Relaxed surfaces of ZnOsHf2 (Fm-3m)

Miller indices refer to the conventional cell with roughly a = 6.5 Å. A slab's termination, or an adsorbate's site, needn't be the most stable one. Unless it was free, the lattice is the bulk crystal's, which may come from another functional.

A (110) slab (14 Hf, 7 Os and 7 Zn atoms), relaxed in r2SCAN:
28
Lattice="4.6272 0 0 0 6.5438 0 0 0 28.8815" pbc="T T F"
Zn 0 0 7.427
Hf 2.314 1.725 7.47
Hf 2.314 4.819 7.47
Os 0 3.272 7.774
Os 2.314 0 9.763
Hf 0 1.619 9.811
Zn 2.314 3.272 9.8
Hf 0 4.924 9.811
Hf 2.314 1.636 12.123
Os 0 3.272 12.143
Hf 2.314 4.908 12.123
Zn 0 0 12.166
Os 2.314 0 14.441
Hf 0 1.644 14.441
Zn 2.314 3.272 14.441
Hf 0 4.899 14.441
Zn 0 0 16.716
Os 0 3.272 16.738
Hf 2.314 1.636 16.759
Hf 2.314 4.908 16.759
Os 2.314 0 19.118
Hf 0 1.619 19.071
Zn 2.314 3.272 19.082
Hf 0 4.924 19.071
Os 0 3.272 21.108
Hf 2.314 1.725 21.412
Hf 2.314 4.819 21.412
Zn 0 0 21.454

A (111) slab (16 Hf, 8 Os and 8 Zn atoms), relaxed in r2SCAN:
32
Lattice="4.6272 0 0 0 8.0145 0 0 0 30.1123" pbc="T T F"
Zn 0 0.012 7.632
Hf 2.314 6.592 8.448
Hf 0 2.739 8.5
Os 2.314 1.314 9.47
Os 0 5.362 9.533
Hf 2.314 3.989 10.214
Hf 0 0.017 10.316
Zn 2.314 6.647 11.22
Zn 0 2.702 11.279
Hf 2.314 1.335 12.206
Hf 0 5.345 12.238
Os 0 0.005 13.179
Os 2.314 4.003 13.172
Hf 0 2.677 14.112
Hf 2.314 6.672 14.093
Zn 2.314 1.318 15.03
Zn 0 5.361 15.083
Hf 0 0.006 16.02
Hf 2.314 4.002 16.001
Os 0 2.676 16.941
Os 2.314 6.674 16.933
Hf 2.314 1.334 17.875
Hf 0 5.343 17.906
Zn 2.314 3.977 18.834
Zn 0 0.032 18.892
Hf 2.314 6.662 19.796
Hf 0 2.69 19.898
Os 2.314 1.317 20.579
Os 0 5.364 20.642
Hf 2.314 3.94 21.612
Hf 0 0.087 21.664
Zn 2.314 6.667 22.48

A (100) slab (20 Hf, 10 Os and 10 Zn atoms), relaxed in r2SCAN:
40
Lattice="6.5438 0 0 0 6.5438 0 0 0 31.3596" pbc="T T F"
Hf 1.301 1.484 7.868
Hf 2 4.756 7.868
Zn 3.983 2.557 8.219
Zn 5.862 5.829 8.219
Os 3.14 0.085 9.241
Os 0.161 3.357 9.241
Hf 5.339 1.282 10.367
Hf 4.506 4.554 10.367
Hf 1.93 1.984 10.793
Hf 1.371 5.256 10.793
Zn 3.477 0.009 12.204
Zn 6.368 3.281 12.204
Os 0.035 0.236 12.538
Os 3.266 3.508 12.538
Hf 1.677 1.834 14.01
Hf 4.889 1.758 13.995
Hf 4.956 5.029 13.995
Hf 1.624 5.106 14.01
Os 3.298 0.155 15.653
Zn 6.538 0.213 15.653
Os 0.003 3.426 15.653
Zn 3.307 3.485 15.653
Hf 1.677 1.834 17.296
Hf 4.889 1.758 17.311
Hf 4.956 5.029 17.311
Hf 1.624 5.106 17.296
Os 0.035 0.236 18.769
Os 3.266 3.508 18.769
Zn 3.477 0.009 19.103
Zn 6.368 3.281 19.103
Hf 1.93 1.984 20.514
Hf 1.371 5.256 20.514
Hf 5.339 1.282 20.94
Hf 4.506 4.554 20.94
Os 3.14 0.085 22.065
Os 0.161 3.357 22.065
Zn 3.983 2.557 23.087
Zn 5.862 5.829 23.087
Hf 1.301 1.484 23.438
Hf 2 4.756 23.438

A (331) slab (28 Hf, 14 Os and 14 Zn atoms), relaxed in r2SCAN:
56
Lattice="9.2544 0 0 2.3136 10.0847 0 0 0 25.5088" pbc="T T F"
Zn 2.316 9.889 7.559
Hf 4.696 8.429 7.969
Hf 9.186 8.432 7.968
Os 2.315 7.03 8.542
Hf 4.601 5.407 8.604
Hf 9.285 5.414 8.607
Os 6.941 6.951 8.556
Zn 2.322 3.708 8.885
Zn 6.934 3.76 8.892
Hf 4.632 2.062 9.291
Hf 9.251 2.106 9.278
Os 2.3 0.52 9.894
Os 6.955 0.521 9.885
Hf 6.942 9.11 10.082
Hf 2.313 9.068 10.166
Zn 4.646 7.469 10.528
Zn 9.235 7.456 10.528
Hf 2.317 5.838 10.902
Hf 6.938 5.829 10.911
Os 4.624 4.187 11.2
Os 9.257 4.222 11.226
Hf 2.314 2.667 11.574
Hf 6.94 2.66 11.574
Zn 9.252 1.155 11.938
Zn 4.628 1.127 11.959
Hf 4.626 9.58 12.395
Hf 9.255 9.576 12.391
Os 6.938 7.973 12.741
Os 2.317 7.95 12.767
Hf 4.628 6.343 13.114
Hf 9.254 6.347 13.118
Zn 2.313 4.711 13.55
Zn 6.943 4.684 13.571
Hf 4.627 3.172 13.935
Hf 9.255 3.179 13.935
Os 6.938 1.616 14.282
Os 2.316 1.651 14.308
Hf 0.003 0.01 14.598
Hf 4.624 0.001 14.607
Zn 4.608 8.455 14.981
Zn 9.274 8.468 14.981
Hf 6.941 6.855 15.343
Hf 2.312 6.814 15.427
Os 4.641 5.318 15.615
Os 9.24 5.318 15.624
Hf 6.944 3.733 16.23
Hf 2.309 3.777 16.218
Zn 4.618 2.131 16.624
Zn 9.261 2.078 16.617
Hf 2.34 0.432 16.905
Hf 6.91 0.425 16.902
Os 6.939 8.893 16.966
Os 2.314 8.973 16.952
Hf 4.558 7.494 17.54
Hf 9.323 7.491 17.541
Zn 6.938 6.034 17.95
